Relaxed surfaces of Ba5Ga6O14 (Cmc21)

Miller indices refer to the conventional cell with roughly a = 12.3 Å, b = 11.9 Å, c = 11.5 Å. A slab's termination, or an adsorbate's site, needn't be the most stable one. Unless it was free, the lattice is the bulk crystal's, which may come from another functional.

A (110) slab (20 Ba, 24 Ga and 56 O atoms), relaxed in r2SCAN:
100
Lattice="8.4166 0 0 0 11.4443 0 0 0 32.7552" pbc="T T F"
Ba 1.927 5.23 7.774
O 4.048 6.847 7.994
Ba 6.681 6.148 8.14
O 0.427 7.201 8.078
Ga 3.741 8.524 8.446
O 2.26 9.522 8.435
O 8.146 4.121 8.822
O 5.041 9.504 9.222
Ga 0.887 8.497 9.276
O 3.107 4.105 9.55
Ga 8.239 2.747 9.911
O 8.072 9.638 10.023
Ba 3.29 11.402 9.961
O 1.345 1.869 10.361
O 6.478 7.162 10.409
Ga 6.395 8.998 10.429
O 1.886 7.628 10.631
Ba 4.136 6.108 10.672
O 6.921 2.026 10.864
Ga 2.629 3.109 10.973
O 4.037 2.048 11.586
O 2.351 10.324 12.037
Ga 5.715 2.765 12.054
O 5.904 9.811 12.058
O 5.682 4.565 12.219
Ba 8.028 5.956 12.175
Ba 8.22 11.39 12.221
O 1.924 4.175 12.35
Ga 2.248 8.523 12.25
O 3.881 7.708 12.731
Ga 5.295 8.698 13.398
O 1.046 7.779 13.454
Ba 3.728 0.444 13.627
O 6.137 1.897 13.694
O 1.313 1.447 13.758
Ga 1.319 3.235 13.859
Ba 4.042 5.443 14.016
O 6.621 7.592 14.11
O 8.194 4.149 14.454
Ga 8.244 8.499 14.625
O 8.088 10.295 14.702
O 4.482 9.609 14.827
Ga 6.823 3.007 15.017
O 2.6 3.626 15.17
O 5.377 3.904 15.799
Ba 1.237 0.523 16.138
Ba 6.239 11.171 16.174
O 0.119 7.738 16.325
Ga 3.783 8.711 16.322
O 3.866 1.17 16.4
O 7.526 2.016 16.431
Ga 3.862 2.988 16.434
O 3.779 6.893 16.355
Ba 1.406 5.449 16.581
Ba 6.408 6.246 16.617
O 2.268 9.626 16.956
O 5.045 9.348 17.586
Ga 0.822 8.729 17.738
O 3.163 3.887 17.928
Ga 7.817 2.777 18.13
O 7.973 4.573 18.053
O 7.867 9.871 18.302
O 1.023 1.87 18.646
Ba 3.603 11.165 18.739
Ga 6.326 8.957 18.896
O 6.331 7.169 18.997
Ba 3.917 6.166 19.129
O 1.507 7.619 19.061
O 6.598 2.056 19.301
Ga 2.35 2.976 19.357
O 3.764 1.986 20.024
O 5.721 9.897 20.405
Ga 5.397 2.801 20.505
Ba 7.841 5.668 20.534
O 1.963 10.287 20.536
Ba 8.033 0.234 20.58
O 1.74 4.088 20.697
O 5.293 4.602 20.718
Ga 1.929 8.487 20.702
O 3.608 7.771 21.169
Ga 5.016 8.831 21.782
O 0.723 7.748 21.891
Ba 3.508 0.386 22.083
O 5.759 1.906 22.124
O 1.167 1.44 22.346
Ga 1.25 3.276 22.326
O 6.3 7.591 22.394
O 7.99 3.916 22.732
Ba 4.355 5.68 22.795
Ga 7.822 8.469 22.844
O 4.538 9.827 23.205
Ga 6.757 2.775 23.479
O 2.604 3.782 23.533
O 7.915 9.843 23.933
Ga 3.903 2.802 24.309
O 5.384 3.8 24.32
Ba 0.964 0.426 24.615
O 7.218 1.479 24.677
O 3.597 1.125 24.761
Ba 5.718 10.953 24.981

A (221) slab (30 Ba, 36 Ga and 84 O atoms), relaxed in r2SCAN with the first 57 atoms held:
150
Lattice="8.4166 0 0 0.2573 24.3857 0 0 0 27.9325" pbc="T T F"
Ba 3.716 7.745 11.848
O 4.465 5.195 12.018
O 8.086 5.845 12.136
Ba 8.067 13.268 12.062
Ba 1.387 0.67 12.188
O 1.324 8.627 12.195
O 6.164 9.078 12.233
Ba 3.843 18.903 12.341
Ba 6.415 1.414 12.486
O 3.774 2.127 12.497
O 0.104 2.893 12.784
Ga 8.082 21.986 12.761
Ga 1.365 10.29 12.852
O 1.313 21.013 12.935
O 3.437 23.135 12.969
Ga 3.759 3.84 13.111
Ga 2.187 15.719 13.227
O 3.891 14.902 13.284
O 8.232 23.706 13.3
O 5.887 17.115 13.431
O 6.842 20.849 13.503
O 8.228 10.912 13.722
Ba 4.059 12.306 13.704
O 2.279 17.459 13.709
Ba 6.257 6.153 13.857
Ga 6.849 9.648 13.857
O 2.245 4.453 14.039
Ga 2.619 21.791 13.994
Ba 1.229 6.913 14.112
O 1.06 14.541 14.079
O 2.639 10.198 14.218
Ba 8.252 18.573 14.215
Ga 5.283 15.576 14.315
O 4.011 20.609 14.342
Ga 0.795 3.333 14.452
O 5.005 3.986 14.533
O 3.871 7.463 14.565
O 6.589 14.298 14.618
Ba 3.928 0.582 14.75
O 7.541 8.232 14.843
O 5.399 10.234 14.897
Ga 5.715 21.195 14.915
O 6.321 1.478 15.057
Ga 3.885 9.166 15.207
O 1.48 1.847 15.32
O 7.833 4.209 15.373
Ga 8.236 14.927 15.381
Ga 6.28 3.172 15.634
O 2.015 22.391 15.664
O 5.623 22.833 15.675
Ba 3.716 18.487 15.796
O 4.465 15.937 15.966
Ba 8.067 24.009 16.01
Ba 1.387 11.412 16.136
O 8.086 16.586 16.084
O 1.324 19.368 16.143
O 6.164 19.82 16.181
Ba 3.967 21.372 7.727
Ba 1.973 14.325 7.858
O 4.456 19.02 8.192
O 1.547 21.947 8.348
Ba 4.316 8.126 8.445
O 8.078 12.827 8.477
Ba 6.671 15.048 8.515
O 4.044 15.793 8.526
O 6.112 22.223 8.537
O 0.444 16.081 8.754
Ga 8.144 11.141 8.954
O 3.108 12.571 9.101
Ga 3.953 17.519 9.122
O 1.228 10.157 9.163
O 4.089 4.251 9.292
Ga 1.254 23.388 9.284
O 6.77 10.042 9.424
O 2.395 6.789 9.584
O 8.003 0.001 9.748
Ga 2.542 5.045 9.822
O 5.726 6.71 9.808
Ba 6.368 19.807 9.777
Ba 4.068 1.792 9.87
Ga 6.865 23.109 9.904
Ga 2.611 11.111 10.021
O 2.402 17.937 10.096
O 2.801 23.968 10.116
Ba 8.226 7.839 10.35
O 4.011 9.845 10.253
O 1.357 3.832 10.354
Ga 5.452 5.011 10.394
Ga 0.983 16.733 10.381
Ba 1.463 20.257 10.368
O 5.232 17.647 10.566
O 3.961 21.144 10.589
O 6.644 3.639 10.682
Ba 4.108 14.262 10.798
Ga 5.692 10.419 10.937
O 7.843 21.844 10.887
O 5.512 23.948 10.907
O 6.607 15.127 11.009
O 8.063 17.814 11.207
Ga 4.032 22.836 11.216
Ga 8.291 4.18 11.448
O 1.679 15.372 11.418
O 5.681 12.085 11.578
O 1.974 11.622 11.711
Ga 6.513 16.816 11.66
O 3.724 12.856 16.267
Ba 3.6 5.313 16.571
Ga 7.726 8.367 16.697
Ba 6.176 12.077 16.703
O 8.366 13.556 16.662
Ga 1.414 21.038 16.859
O 0.951 7.421 16.964
O 3.536 9.321 17.011
Ga 3.763 14.532 17.018
Ga 1.813 2.167 17.16
O 7.845 10.086 17.174
O 5.659 3.601 17.329
O 6.353 7.263 17.305
O 3.536 1.383 17.386
O 8.204 21.684 17.41
O 1.76 3.913 17.492
Ga 7.038 20.31 17.801
O 2.234 15.087 17.853
Ba 6.188 16.909 17.876
Ba 4.413 23.066 17.92
O 0.678 0.998 18.03
Ga 5.079 2.044 17.994
Ga 2.237 8.242 18.06
Ba 8.028 5.12 18.166
Ga 5.007 8.198 18.189
Ba 1.231 17.513 18.156
O 2.775 21.101 18.175
Ga 0.863 13.937 18.274
O 5.149 14.507 18.303
O 3.605 7.023 18.396
O 3.858 18.271 18.425
O 6.198 0.775 18.548
O 7.617 18.83 18.625
Ga 4.109 19.98 18.671
O 5.563 21.002 18.831
O 1.289 12.294 18.889
Ga 7.773 1.682 19.014
O 7.964 14.963 19.22
O 5.506 9.468 19.292
Ga 6.504 13.932 19.331
O 1.807 9.308 19.402
Ba 3.599 11.205 19.484
O 7.537 3.219 19.733
O 6.183 12.27 19.732
Ba 7.949 10.398 19.762
